Relaxed surfaces of Hf3ZrO8 (I-42m)

Miller indices refer to the conventional cell with roughly a = 5.1 Å, c = 10.5 Å. A slab's termination, or an adsorbate's site, needn't be the most stable one. Unless it was free, the lattice is the bulk crystal's, which may come from another functional.

A (001) slab with F added as an adsorbate (FHf6O16Zr2, net moment 1 μB), relaxed in r2SCAN with the first 16 atoms held:
25
Lattice="5.067 0 0 0 5.067 0 0 0 24.8592" pbc="T T F"
O 1.286 1.286 6.303
O 3.781 3.781 6.303
Zr 0 0 7.197
Hf 2.533 2.533 7.286
O 3.818 1.249 8.178
O 1.249 3.818 8.178
O 1.306 1.306 8.915
O 3.761 3.761 8.915
Hf 2.533 0 9.881
Hf 0 2.533 9.881
O 3.799 1.268 10.9
O 1.268 3.799 10.9
O 1.26 1.26 11.459
O 3.807 3.807 11.459
Hf 0 0 12.486
Zr 2.533 2.533 12.486
O 3.974 1.403 13.461
O 1.316 3.895 13.512
O 3.844 3.907 13.944
O 1.454 1.415 14.288
Hf 0.055 2.788 15.084
Hf 2.557 4.937 15.129
O 3.987 1.214 15.791
O 1.246 3.924 16.119
F 3.772 3.729 16.422

A (001) slab with F added as an adsorbate (FHf6O16Zr2, net moment 1 μB), relaxed in r2SCAN with the first 16 atoms held:
25
Lattice="5.067 0 0 0 5.067 0 0 0 24.8592" pbc="T T F"
O 3.8 1.267 6.301
O 1.267 3.8 6.301
Hf 2.533 0 7.233
Hf 0 2.533 7.233
O 1.268 1.268 8.157
O 3.799 3.799 8.157
O 3.806 1.261 8.9
O 1.261 3.806 8.9
Hf 0 0 9.874
Zr 2.533 2.533 9.874
O 1.26 1.26 10.9
O 3.807 3.807 10.9
O 3.799 1.268 11.459
O 1.268 3.799 11.459
Hf 2.533 0 12.478
Hf 0 2.533 12.478
O 1.383 1.413 13.487
O 3.88 3.851 13.457
O 3.901 1.329 13.934
O 1.429 3.992 14.256
Zr 0.129 0.32 15.137
Hf 2.629 2.469 15.055
O 3.95 3.859 15.799
O 1.296 1.51 16.106
F 3.807 1.348 16.427

A (001) slab with F added as an adsorbate (FHf6O16Zr2, net moment 1 μB), relaxed in r2SCAN with the first 16 atoms held:
25
Lattice="5.067 0 0 0 5.067 0 0 0 24.8592" pbc="T T F"
O 3.8 1.267 6.301
O 1.267 3.8 6.301
Hf 2.533 0 7.233
Hf 0 2.533 7.233
O 1.268 1.268 8.157
O 3.799 3.799 8.157
O 3.806 1.261 8.9
O 1.261 3.806 8.9
Hf 0 0 9.874
Zr 2.533 2.533 9.874
O 1.26 1.26 10.9
O 3.807 3.807 10.9
O 3.799 1.268 11.459
O 1.268 3.799 11.459
Hf 2.533 0 12.478
Hf 0 2.533 12.478
O 3.531 3.539 13.391
O 1.221 1.207 13.504
O 3.746 1.058 13.987
O 1.011 3.653 14.365
Hf 2.577 2.407 15.036
Zr 0.064 0.187 15.21
O 1.509 1.11 16.096
O 3.472 4.07 16.082
F 4.092 1.805 16.332
